Relaxed structures: BeTi on amorphous HfSiO4

The learned potential PET-MAD made the oxide and the electrode by melting and quenching. DFT then relaxed the atoms toward forces of 0.1 eV/Å.

A periodic stack of oxide and electrode (Be47Hf19O76Si19Ti47), relaxed in r2SCAN:
208
Lattice="10.5 0 0 0 10.5 0 0 0 26.9857" pbc="T T T"
Hf 3.229 6.077 0.001
O 9.85 7.373 0.206
Hf 7.948 5.586 0.28
O 10.206 2.351 0.54
O 6.512 4.287 0.493
O 1.18 9.576 0.492
O 4.035 7.901 0.585
Si 5.278 3.312 0.805
O 3.864 4.144 1.2
O 9.114 10.264 1.545
O 7.182 6.903 1.71
Hf 0.466 6.134 1.857
Hf 7.638 8.809 1.937
O 5.593 2.33 2.037
O 9.148 5.292 2.024
O 2.619 6.082 2.025
Si 4.388 8.555 2.07
Si 1.501 9.436 2.094
O 5.787 9.399 2.073
Hf 9.912 1.571 2.301
O 3.085 9.453 2.393
Si 2.845 4.529 2.49
O 0.712 8.077 2.523
O 1.33 3.994 2.572
O 8.144 2.231 2.741
O 0.945 0.254 2.9
Si 6.68 2.729 3.199
O 4.571 7.389 3.157
O 6.609 4.334 3.345
Hf 7.683 5.941 3.625
O 8.657 8.017 3.594
O 3.664 4.38 3.863
O 0.465 6.021 3.944
O 0.031 2.156 4.25
O 6.265 1.977 4.557
Hf 0.103 4.149 4.749
Hf 10.392 7.792 4.758
O 1.279 9.103 4.899
O 2.966 1.61 4.999
O 8.765 4.978 5.047
O 6.602 6.775 5.041
Hf 1.299 0.574 5.052
Hf 4.838 7.486 5.083
O 4.473 9.468 5.121
Si 3.35 4.622 5.438
Hf 4.767 1.716 5.756
O 1.845 4.171 5.818
O 3.478 6.187 5.816
O 4.483 3.76 6.231
O 10.22 0.389 6.405
O 9.679 8.318 6.647
Si 4.174 9.639 6.724
O 2.688 10.227 6.944
Ti 8.826 4.829 7.045
O 5.317 0.236 7.079
O 4.521 8.117 7.218
Ti 9.173 1.909 7.286
Be 10.362 7.124 7.53
Ti 6.252 3.826 7.633
Ti 0.958 4.779 7.607
Si 9.961 9.739 7.703
Ti 2.973 6.737 7.965
Ti 3.801 3.322 8.287
Ti 5.679 1.327 8.737
Ti 2.232 0.057 8.847
Be 10.238 3.278 8.933
Be 6.981 5.646 9.011
Be 4.814 5.44 9.096
Ti 5.353 7.784 9.082
Ti 8.174 7.866 9.064
Be 8.356 0.088 9.196
Be 1.616 2.51 9.167
Be 0.955 6.769 9.325
Be 10.373 1.189 9.483
Ti 8.024 2.665 9.515
Ti 9.329 5.376 9.868
Ti 0.094 9.06 9.984
Be 6.555 9.661 9.968
Ti 2.428 4.871 10.122
Be 4.398 10.145 10.394
Ti 5.752 3.722 10.523
Ti 2.99 8.028 10.458
Ti 3.523 2.068 10.639
Be 4.555 6.05 11.118
Be 9.176 0.713 11.197
Ti 0.375 3.161 11.325
Be 8.124 9.207 11.301
Be 0.731 6.346 11.386
Ti 7.045 6.529 11.361
Be 9.398 7.454 11.387
Ti 1.629 0.316 11.481
Ti 6.5 1.087 11.521
Ti 8.229 3.257 12.112
Ti 5.739 8.872 12.164
Be 1.225 8.367 12.301
Be 2.651 6.403 12.366
Be 4.002 0.283 12.53
Be 3.735 4.473 12.464
Be 9.184 5.537 12.462
Be 9.91 9.379 12.474
Be 4.966 2.545 12.805
Be 3.3 8.637 12.854
Be 4.657 6.873 13.001
Be 8.346 7.976 13.215
Ti 10.288 1.229 13.318
Be 10.375 7.058 13.292
Ti 6.231 4.833 13.421
Ti 2.372 2.374 13.457
Ti 0.933 4.808 13.473
Ti 7.684 10.404 13.656
Be 6.807 2.269 14.002
Be 6.511 7.357 13.965
Be 1.917 7.564 14.169
Ti 2.054 10.229 14.4
Ti 9.202 3.318 14.591
Be 4.51 3.228 14.731
Ti 3.415 5.619 14.739
Ti 5.047 0.744 14.809
Ti 8.631 6.088 14.962
Ti 10.179 8.777 14.961
Ti 4.583 8.442 15.1
Be 0.741 6.322 15.45
Be 9.186 0.487 15.558
Be 1.901 3.888 15.636
Be 5.931 6.27 15.68
Ti 0.664 1.82 15.944
Ti 6.639 3.82 15.929
Ti 7.586 8.714 15.92
Be 3.079 2.034 15.973
Be 7.144 1.136 16.155
Be 3.442 10.438 16.493
Be 3.843 4.057 16.559
Ti 2.191 8.115 16.591
Be 0.777 10.012 16.649
Ti 10.119 4.47 16.827
Be 4.057 6.574 16.791
Be 8.858 2.226 16.854
Be 5.662 9.939 16.935
Be 2.163 5.533 16.999
Ti 9.764 7.424 17.242
Be 7.471 6.066 17.29
Ti 5.026 2.12 17.427
Be 5.747 7.648 17.395
Ti 9.349 10.451 17.946
Ti 5.306 5.002 18.123
Ti 2.008 0.88 18.3
Be 10.43 2.206 18.317
Ti 2.231 3.346 18.28
Be 7.594 8.248 18.279
Ti 7.757 3.76 18.355
O 8.4 7.817 19.61
Hf 7.1 6.175 20.003
O 9.783 9.975 19.962
O 5.121 5.589 20.064
O 2.217 0.769 20.317
O 7.975 4.324 20.321
O 2.914 3.497 20.419
Si 9.212 8.674 20.75
Hf 0.226 0.989 20.953
Si 3.005 1.991 21.054
Hf 3.626 5.257 21.307
O 9.649 2.519 21.42
O 10.18 5.118 21.397
O 2.029 6.329 21.376
O 10.335 7.741 21.405
O 4.494 1.6 21.451
Si 9.039 3.994 21.529
O 8.179 9.284 21.814
O 7.114 6.916 21.893
Si 0.519 6.38 21.959
O 2.004 2.027 22.403
O 5.686 9.181 22.379
Si 7.069 8.356 22.576
Hf 5.541 0.586 22.742
O 0.189 10.372 22.666
O 7.108 1.695 22.907
O 8.234 4.106 22.938
O 4.697 5.882 22.877
O 3.249 4.016 23.297
O 0.518 6.284 23.563
Si 2.117 2.908 23.786
Si 7.3 3.062 23.757
O 5.834 3.732 23.991
Si 4.602 4.775 24.031
O 7.533 8.456 24.131
O 0.662 3.392 24.216
Si 0.544 9.999 24.18
O 2.14 9.851 24.415
O 4.705 0.762 24.467
O 10.396 8.608 24.898
O 2.707 2.244 25.127
O 8.038 2.662 25.138
O 10.294 0.529 25.295
O 5.272 8.65 25.365
O 4.215 5.197 25.516
Hf 0.337 6.577 25.489
Si 6.809 8.203 25.557
Si 3.987 1.459 25.744
Hf 9.887 2.922 25.683
O 2.292 7.346 25.707
Hf 3.398 9.095 25.782
O 6.994 6.653 25.921
O 9.456 4.926 25.973
O 4.963 2.501 26.453
O 7.688 9.036 26.722
Hf 9.824 9.516 26.698
O 3.569 0.297 26.757
O 1.305 5.454 26.967

A periodic stack of oxide and electrode (Be47Hf19O76Si19Ti47), relaxed in r2SCAN:
208
Lattice="10.5 0 0 0 10.5 0 0 0 25.7891" pbc="T T T"
O 5.272 3.633 0.013
Si 3.667 3.973 0
O 3.279 5.561 0.029
O 7.203 5.341 0.099
Si 6.435 6.786 0.093
O 3.1 8.234 0.058
Si 2.994 9.855 0.184
Si 6.885 3.769 0.328
Si 0.105 0.331 0.637
O 7.404 7.926 0.636
O 6.908 0.241 0.778
O 0.167 6.735 0.934
Si 3.584 6.901 0.892
O 9.595 9.631 0.853
O 5.173 6.837 1.137
O 1.663 10.327 1.109
O 4.222 10.409 1.053
O 3.145 3.324 1.381
O 0.195 4.043 1.645
O 7.635 3.312 1.68
Si 5.625 0.199 1.825
O 10.43 1.396 1.841
Hf 8.041 9.184 2.038
O 2.771 6.871 2.285
Hf 0.57 5.693 2.598
O 5.538 1.541 2.652
Hf 9.345 3.05 2.665
O 6.039 9.453 2.816
Si 3.274 3.558 2.966
Hf 1.499 0.814 3.188
O 8.644 7.882 3.397
O 8.412 0.244 3.494
O 2.222 4.675 3.457
O 2.99 2.064 3.571
O 4.665 3.937 3.692
O 9.585 4.819 3.752
O 5.301 6.982 4.14
O 0.302 2.108 4.227
Hf 3.344 6.412 4.255
O 1.415 9.926 4.413
Hf 5.035 1.987 4.537
O 8.28 2.642 4.539
O 1.188 6.711 4.495
O 4.141 0.086 4.788
Si 8.132 1.018 4.87
Hf 5.331 8.92 4.912
Si 8.463 7.849 4.991
O 8.049 6.325 5.433
O 3.403 8.146 5.37
O 6.603 0.916 5.457
O 7.297 8.79 5.614
Hf 8.857 4.339 5.684
O 9.87 8.192 5.731
Si 0.198 1.814 5.849
Hf 6.032 5.796 5.806
Si 0.503 7.039 5.919
O 9.403 0.731 5.981
O 3.866 5.484 5.971
Hf 2.622 9.906 6.181
O 1.679 1.352 6.291
O 4.093 2.34 6.304
O 10.261 5.744 6.603
O 10.203 3.109 6.672
O 1.592 7.387 7.071
Be 2.885 1.884 7.254
Ti 4.326 4.038 7.285
Ti 3.834 7.172 7.298
Ti 5.475 1.088 7.54
Be 6.92 4.063 7.626
Ti 6.476 8.508 7.71
Ti 8.447 6.098 7.863
Ti 9.672 10.289 8.093
Be 6.094 5.972 8.22
Ti 0.712 5.99 8.536
Ti 4.077 9.555 8.707
Ti 9.905 3.518 8.769
Ti 1.634 8.654 8.794
Ti 7.651 2.047 9.13
Be 1.377 0.692 9.173
Be 5.299 2.909 9.223
Ti 2.491 3.906 9.243
Be 3.458 1.548 9.299
Be 9.605 7.995 9.37
Be 4.639 5.021 9.52
Be 5.184 7.15 9.539
Be 3.078 6.432 9.749
Be 7.435 7.244 9.8
Ti 7.885 9.881 9.903
Ti 7.008 4.714 10.203
Be 9.788 1.328 10.293
Ti 5.38 0.501 10.418
Be 9.303 6.032 10.384
Be 0.057 9.819 10.572
Be 0.641 4.853 10.741
Be 3.734 8.177 10.815
Be 5.926 8.517 10.835
Ti 1.689 2.527 11.037
Ti 1.282 7.583 11.009
Ti 2.598 10.39 11.327
Ti 4.474 3.23 11.493
Be 2.561 5.143 11.549
Be 9.197 8.27 11.558
Ti 7.243 1.697 11.741
Ti 9.265 3.604 11.677
Ti 4.822 6.065 11.755
Be 9.093 0.001 12.139
Ti 7.299 6.832 12.351
Be 7.199 9.508 12.355
Be 6.609 4.2 12.596
Be 5.002 0.978 12.67
Ti 10.432 6.221 12.731
Be 0.334 9.191 12.824
Be 1.249 3.991 12.952
Ti 4.768 9.145 12.998
Ti 0.327 1.431 13.209
Ti 2.692 7.254 13.348
Ti 2.936 1.842 13.483
Be 8.352 4.922 13.673
Be 2.388 9.649 13.689
Be 5.474 2.562 13.847
Be 9.006 8.065 13.796
Ti 8.15 2.379 13.91
Ti 3.606 4.619 13.877
Be 6.523 0.335 14.054
Be 5.284 6.86 14.145
Be 10.145 4.032 14.332
Be 6.861 8.579 14.437
Be 7.672 6.671 14.692
Be 1.217 5.535 14.774
Be 4.565 0.557 14.873
Ti 8.978 10.329 14.865
Ti 6.237 4.661 14.975
Be 1.593 3.252 15.132
Be 9.616 6.107 15.089
Ti 0.666 8.27 15.204
Ti 3.945 8.487 15.514
Ti 1.838 0.517 15.632
Be 8.524 4.026 15.771
Ti 6.708 2.075 16.082
Ti 10.073 2.09 16.054
Ti 4.122 2.91 16.127
Be 4.351 5.846 16.134
Be 6.207 7.163 16.125
Be 2.506 4.708 16.289
Be 2.332 6.728 16.341
Ti 6.157 9.92 16.442
Be 8.071 5.881 16.514
Ti 8.615 8.206 16.455
Be 3.893 0.544 16.986
Ti 0.187 4.69 16.999
Be 2.201 9.034 16.978
Be 8.235 0.573 17.074
Ti 0.025 10.268 17.438
Ti 1.9 2.477 17.739
Ti 6.22 4.847 17.737
Ti 8.556 2.986 18.068
Ti 3.738 4.579 18.372
Ti 5.482 2.359 18.546
Si 8.567 6.046 18.563
O 9.624 4.704 18.794
O 10.312 10.249 19.289
O 9.421 7.196 19.384
O 7.254 5.582 19.49
O 1.819 2.304 19.854
O 9.447 2.263 19.936
O 4.187 3.512 20.162
Hf 0.265 3.773 20.245
Si 9.553 0.647 20.353
O 6.543 2.509 20.384
O 7.988 0.226 20.533
Hf 6.033 4.571 20.711
Si 10.158 7.026 20.82
Si 2.924 2.83 20.932
O 1.245 7.443 20.882
Si 6.911 1.181 21.255
O 10.172 5.471 21.293
O 5.567 0.314 21.446
O 2.109 4.138 21.54
O 10.242 0.479 21.812
O 9.389 8.068 21.811
O 5.065 5.922 21.938
O 3.281 1.804 22.114
O 7.495 4.518 22.149
O 2.259 9.765 22.121
O 6.824 7.938 22.302
O 10.42 3.046 22.426
Hf 2.209 7.777 22.511
Hf 4.103 0.05 22.717
O 7.574 1.721 22.692
O 4.229 8.273 22.729
Si 5.493 7.193 22.834
Si 8.27 8.232 22.97
Hf 8.648 3.549 23.253
Hf 0.762 10.416 23.32
Hf 1.332 4.175 23.415
O 1.62 6.151 23.627
O 8.276 9.701 23.685
O 0.728 8.491 23.847
O 8.656 7.157 24.116
O 5.444 0.338 24.172
O 10.057 4.721 24.365
O 5.729 6.922 24.417
Hf 7.249 0.668 24.541
O 2.732 10.488 24.514
O 2.777 3.417 24.557
Hf 10.419 6.706 24.812
O 0.043 0.931 24.941
O 7.616 2.809 24.962

A periodic stack of oxide and electrode (Be47Hf19O76Si19Ti47), relaxed in r2SCAN:
208
Lattice="10.5 0 0 0 10.5 0 0 0 25.9857" pbc="T T T"
Si 9.62 6.765 0.113
Si 4.59 5.652 0.166
Hf 6.105 3.341 0.306
O 6.512 1.224 0.351
O 9.248 8.354 0.441
O 9.461 0.807 0.528
Si 2.138 7.062 0.487
O 4.232 0.22 0.734
O 5.603 6.685 0.846
O 6.354 9.19 0.92
O 2.244 8.611 1.008
O 4.28 4.385 1.204
Si 5.739 0.135 1.317
Hf 2.407 0.2 1.406
O 9.219 6.009 1.496
O 2.434 6.247 1.909
Si 5.975 7.871 1.853
Si 9.519 0.97 2.138
O 0.639 4.04 2.094
O 6.822 4.034 2.107
Hf 2.532 4.011 2.36
O 0.59 0.58 2.523
O 2.705 1.973 2.523
O 9.095 2.402 2.711
O 7.274 7.535 2.712
O 4.682 8.322 2.742
O 8.668 10.218 2.705
Hf 9.308 4.424 2.8
Hf 9.079 8.322 2.831
O 5.736 0.374 2.92
Hf 2.447 7.806 3.226
O 0.527 8.012 3.17
O 2.832 9.834 3.332
Si 6.266 4.366 3.617
O 5.407 5.778 3.678
Hf 1.703 0.984 4.248
O 2.622 4.479 4.249
O 5.321 3.221 4.252
O 10.125 5.551 4.271
Hf 4.82 9.845 4.318
O 7.665 4.558 4.444
O 3.463 7.199 4.861
O 8.841 8.571 4.878
Si 5.025 6.707 4.968
O 3.553 0.829 5.119
O 1.034 2.609 5.137
O 5.805 8.162 5.12
O 0.661 10.15 5.331
Si 1.944 3.88 5.594
Si 10.41 6.028 5.779
Hf 4.878 2.189 5.923
Si 10.051 9.011 5.941
O 5.964 0.263 5.985
O 0.521 7.562 6.012
O 5.526 5.757 6.222
O 1.09 5.039 6.373
Ti 7.254 8.977 6.361
O 6.733 2.861 6.633
O 3.113 3.244 6.554
O 9.026 6.063 6.644
Hf 7.421 4.781 6.666
Ti 7.547 1.113 7.283
Ti 0.998 0.232 7.411
Be 9.237 9.697 7.71
Ti 1.063 8.176 8.055
Be 3.774 8.325 8.126
Ti 5.186 5.854 8.227
Ti 5.182 0.117 8.274
Ti 8.384 7.317 8.427
Ti 3.04 2.589 8.518
Be 9.592 1.295 8.611
Ti 5.956 2.966 8.657
Be 0.147 3.19 8.73
Be 7.471 9.634 8.794
Be 5.96 8.165 8.886
Be 8.527 3.184 9.059
Be 7.487 4.998 9.298
Be 9.856 5.199 9.345
Ti 1.976 5.756 9.276
Be 1 1.452 9.558
Ti 2.618 10.07 9.558
Be 10.246 7.237 9.948
Ti 9.925 9.75 9.964
Ti 7.306 1.182 10.136
Ti 4.129 4.385 10.264
Be 4.69 1.538 10.358
Be 6.273 6.402 10.414
Ti 3.996 7.465 10.36
Be 9.691 1.998 10.597
Be 5.365 9.846 10.633
Be 2.661 1.69 10.927
Ti 1.227 3.602 10.866
Be 8.519 6.185 10.873
Be 9.196 4.089 10.978
Ti 7.399 8.626 11.112
Ti 1.609 8.238 11.345
Be 0.388 5.83 11.386
Ti 6.777 3.758 11.46
Be 2.613 5.61 11.802
Ti 0.716 0.39 11.922
Be 5.807 1.106 12.18
Ti 3.553 10.24 12.245
Ti 9.861 8.1 12.331
Be 4.929 5.612 12.386
Be 7.015 6.379 12.428
Be 5.404 7.908 12.431
Ti 3.988 3.088 12.478
Ti 8.481 0.118 12.614
Ti 9.415 2.735 12.95
Be 3.39 7.314 13.002
Be 1.421 4.203 13.279
Be 5.997 9.832 13.269
Be 1.849 1.938 13.414
Ti 9.507 5.375 13.362
Be 1.338 6.499 13.374
Be 6.786 2.29 13.655
Ti 7.694 8.238 13.916
Be 3.221 5.271 13.977
Ti 1.605 9.368 14.102
Be 4.217 8.874 14.171
Be 10.427 1 14.324
Ti 7.228 4.745 14.294
Ti 4.598 1.059 14.588
Be 4.868 3.93 14.63
Ti 5.265 6.615 14.727
Be 9.674 9.585 14.732
Be 2.744 3.294 14.869
Be 0.468 3.025 14.989
Be 8.705 2.685 15.224
Ti 7.557 0.46 15.253
Be 1.308 5.077 15.339
Ti 10.292 7.175 15.368
Be 5.826 9.179 15.52
Ti 2.656 7.262 15.564
Ti 2.084 1.081 16.044
Ti 7.56 7.131 15.986
Be 3.573 9.553 16.114
Ti 6.445 2.805 16.186
Ti 9.358 4.743 16.333
Be 4.009 2.577 16.449
Ti 3.702 5.026 16.575
Be 8.758 9.147 16.607
Ti 9.973 1.25 16.732
Ti 0.822 9.11 16.803
Ti 6.633 5.243 17.104
Ti 5.283 0.582 17.221
Ti 4.954 7.569 17.238
Ti 1.16 3.385 17.402
Be 9.322 7.01 17.569
Ti 1.254 6.21 17.656
Be 2.815 8.465 17.928
Be 5.233 3.26 18.094
Ti 8.134 2.772 18.273
Be 2.186 0.018 18.386
Si 3.215 2.154 18.444
O 3.965 8.065 18.974
O 1.848 2.939 19.199
O 4.349 3.086 19.394
O 2.981 0.766 19.578
O 7.681 2.583 20.213
O 2.307 6.192 20.209
Si 3.677 7.121 20.234
O 4.992 6.247 20.563
Hf 5.702 2.644 20.807
Hf 1.856 2.003 21.069
O 10.459 1.925 21.233
Hf 4.328 10.433 21.392
O 3.505 8.173 21.506
Si 1.682 5.488 21.605
O 6.051 9.371 21.716
O 8.497 10.372 21.709
O 2.18 0.013 21.84
O 2.128 3.946 21.8
O 0.125 5.794 21.775
Hf 8.641 1.81 21.857
O 3.927 2.001 21.889
O 7.167 5.549 21.918
Si 5.61 5.792 22.008
O 4.999 4.29 22.223
Si 7.543 9.236 22.34
O 8.341 7.848 22.409
O 6.514 1.743 22.525
Hf 8.896 5.968 22.764
O 2.565 6.123 22.836
Si 3.5 7.438 23.027
O 8.901 3.734 23.065
O 5.023 6.848 23.133
O 1.878 1.997 23.449
O 4.319 0.01 23.492
Hf 3.681 3.41 23.462
Hf 2.09 10.311 23.767
O 2.823 8.473 24.017
O 7.355 9.674 23.998
O 8.689 1.432 24.055
Hf 5.971 0.79 24.152
O 0.225 9.782 24.159
Si 8.977 2.988 24.511
O 4.925 2.403 24.712
O 8.974 6.232 24.724
Si 1.44 2.535 24.949
O 5.375 4.821 25.02
O 10.462 3.092 25.146
Hf 9.102 10.008 25.124
O 2.511 3.705 25.153
O 7.881 3.519 25.544
O 3.332 6.469 25.551
O 1.758 1.086 25.69
O 0.73 6.698 25.834

A periodic stack of oxide and electrode (Be47Hf19O76Si19Ti47), relaxed in r2SCAN:
208
Lattice="10.5 0 0 0 10.5 0 0 0 26.4511" pbc="T T T"
Hf 1.692 9.48 0.114
O 1.865 3.511 0.321
Si 8.761 9.35 0.303
O 3.75 10.27 0.251
O 8.474 0.44 0.614
Hf 7.555 4.638 0.627
O 5.565 8.141 0.633
O 1.3 0.675 0.962
Hf 0.215 4.885 1.027
O 4.211 2.119 1.148
O 2.736 8.149 1.392
O 7.097 2.661 1.623
O 8.48 8.454 1.596
Si 7.562 1.081 1.778
Hf 2.116 2.205 1.795
O 8.831 5.569 1.932
O 5.692 4.978 1.952
Hf 4.77 9.403 1.961
O 6.216 0.28 2.19
O 0.67 6.617 2.309
O 0.425 3.308 2.416
Hf 5.253 3.086 2.715
Si 1.941 7.572 2.698
O 8.572 1.048 3.129
O 3.261 3.47 3.084
Hf 9.119 7.241 3.07
O 3.342 10.396 3.051
O 1.124 8.953 3.224
Hf 5.425 6.279 3.584
O 5.236 8.383 3.652
O 1.433 1.25 3.826
O 3.035 6.959 3.752
O 7.258 6.911 3.876
Si 2.002 10.186 3.921
Hf 10.22 2.597 4.164
O 6.028 4.404 4.32
O 8.658 9.047 4.282
O 8.542 3.553 4.394
Si 8.494 0.127 4.507
O 4.937 2.093 4.455
O 9.75 6.391 4.802
Hf 3.019 2.897 5.043
O 7.043 0.127 5.229
O 1.013 3.504 5.337
Si 7.271 3.975 5.27
O 9.642 0.928 5.362
Hf 6.767 8.485 5.442
O 2.223 9.591 5.413
O 5.343 6.8 5.672
Hf 3.602 8.036 5.698
O 3.441 4.572 5.94
Si 8.961 6.28 6.196
O 5.04 9.537 6.16
Hf 5.443 1.149 6.315
O 6.82 2.813 6.309
O 7.692 5.205 6.25
O 3.376 1.45 6.356
O 2.03 7.097 6.625
O 8.347 7.725 6.635
Hf 1.48 5.113 6.752
O 10.027 5.603 7.198
Ti 10.201 0.736 7.337
Be 5.31 6.624 7.339
Ti 1.414 9.018 7.418
Be 3.961 4.676 7.481
Ti 6.728 3.823 8.109
Ti 2.64 1.612 8.174
Ti 4.86 9.101 8.181
Ti 8.855 8.917 8.413
Ti 2.829 7.136 8.606
Be 5.433 1.22 8.917
Be 4.522 3.123 8.858
Ti 8.18 1.139 9.101
Be 0.115 2.583 9.071
Ti 10.078 5.438 9.171
Be 6.532 7.502 9.159
Ti 2.243 4.384 9.41
Be 0.437 7.811 9.525
Ti 0.716 10.332 9.594
Ti 4.954 5.504 9.662
Be 7.468 5.662 9.732
Ti 3.722 0.043 10.263
Ti 6.623 9.707 10.273
Be 1.605 1.987 10.441
Be 4.625 8.168 10.367
Ti 6.352 2.802 10.649
Ti 8.589 3.695 10.565
Be 2.298 8.534 10.741
Be 9.062 9.92 10.821
Be 0.434 3.819 10.942
Ti 8.744 7.388 10.948
Be 10.085 1.526 11.11
Ti 3.754 2.675 11.132
Be 3.452 6.769 11.348
Ti 0.93 6.304 11.389
Be 6.263 7.4 11.512
Be 0.276 8.721 11.541
Be 7.923 1.029 11.665
Be 5.697 0.81 11.872
Be 4.932 4.657 11.932
Be 2.84 4.893 11.912
Be 6.99 5.378 11.976
Ti 1.797 0.265 12.199
Be 7.496 9.072 12.591
Ti 4.473 9.263 12.761
Ti 1.496 2.953 12.907
Ti 9.455 5.113 12.897
Ti 9.093 2.537 13.217
Ti 6.373 3.194 13.237
Be 9.943 7.576 13.247
Ti 2.115 8.018 13.228
Ti 9.772 10.221 13.316
Be 7.683 7.06 13.413
Ti 4.082 1.528 13.506
Be 3.719 3.954 13.486
Ti 4.864 6.446 13.489
Ti 7.049 0.568 14.027
Be 7.337 5.157 14.306
Ti 1.67 5.518 14.284
Be 6.122 8.562 14.417
Be 0.4 1.55 14.626
Ti 2.402 10.482 14.884
Be 0.136 3.678 14.953
Be 0.466 8.462 14.99
Be 5.627 2.122 15.342
Be 4.987 10.385 15.319
Ti 8.399 8.849 15.362
Ti 5.055 4.471 15.459
Ti 9.547 6.198 15.47
Be 6.725 6.889 15.509
Ti 3.727 7.966 15.456
Ti 2.578 2.897 15.6
Ti 8.143 3.163 15.6
Be 8.945 0.904 15.809
Be 0.101 10.276 15.881
Be 1.376 7.078 16.296
Be 3.04 5.731 16.393
Be 7.298 5.133 16.511
Be 6.95 1.005 16.602
Be 0.218 2.095 16.635
Be 1.635 9.163 16.859
Ti 0.795 4.72 17.101
Be 10.211 8.387 17.07
Be 3.591 9.829 17.103
Ti 5.972 8.898 17.209
Be 2.034 0.952 17.334
Be 6.245 3.3 17.315
Ti 5.212 6.343 17.334
Ti 4.566 1.479 17.352
Ti 8.129 7.138 17.694
Ti 3.573 3.904 17.805
Be 10.441 0.209 17.869
Ti 8.184 9.939 18.017
Ti 8.738 2.167 18.106
Ti 3.036 7.528 18.113
O 0.49 4.936 19.285
O 8.487 6.425 19.571
O 3.092 4.076 19.748
O 7.304 9.903 19.799
O 8.718 3.764 19.902
Si 9.485 5.213 19.964
Hf 4.601 2.719 20.323
Si 1.789 4.809 20.354
O 6.193 3.752 20.726
Hf 7.531 8.046 20.67
O 5.309 0.924 20.755
O 2.172 6.327 20.793
O 7.876 1.672 20.924
Si 6.83 0.43 20.984
Si 7.672 3.261 21.096
O 9.889 5.464 21.488
O 1.357 3.836 21.557
O 5.965 7.404 21.694
O 2.343 8.732 21.864
O 9.032 7.848 21.97
Si 2.253 7.17 22.209
O 7.135 9.949 22.242
O 3.799 3.354 22.453
O 1.971 1.507 22.575
O 8.052 3.817 22.555
Si 9.788 6.595 22.641
Si 2.17 3.088 22.738
O 3.665 6.721 22.952
O 0.861 6.858 23.045
Si 5.297 6.853 23.053
Hf 2.733 10.246 23.064
O 6.019 5.355 23.263
O 6.172 1.867 23.39
O 4.588 10.04 23.55
Si 7.573 4.834 23.731
O 8.76 5.951 23.785
Hf 6.339 0.063 24.059
Hf 5.027 3.363 24.126
O 1.694 3.766 24.12
O 5.744 7.7 24.385
O 1.922 9.65 24.655
O 3.853 1.951 24.994
O 6.986 3.989 25.015
O 3.869 4.637 25.254
Si 2.279 4.479 25.477
O 7.601 8.983 25.566
O 5.995 0.84 25.929
Si 6.502 7.728 25.852
O 1.348 5.712 25.99
O 7.235 6.354 26.154
Si 4.459 1.159 26.264
O 10.26 9.078 26.28
O 9.317 4.079 26.419
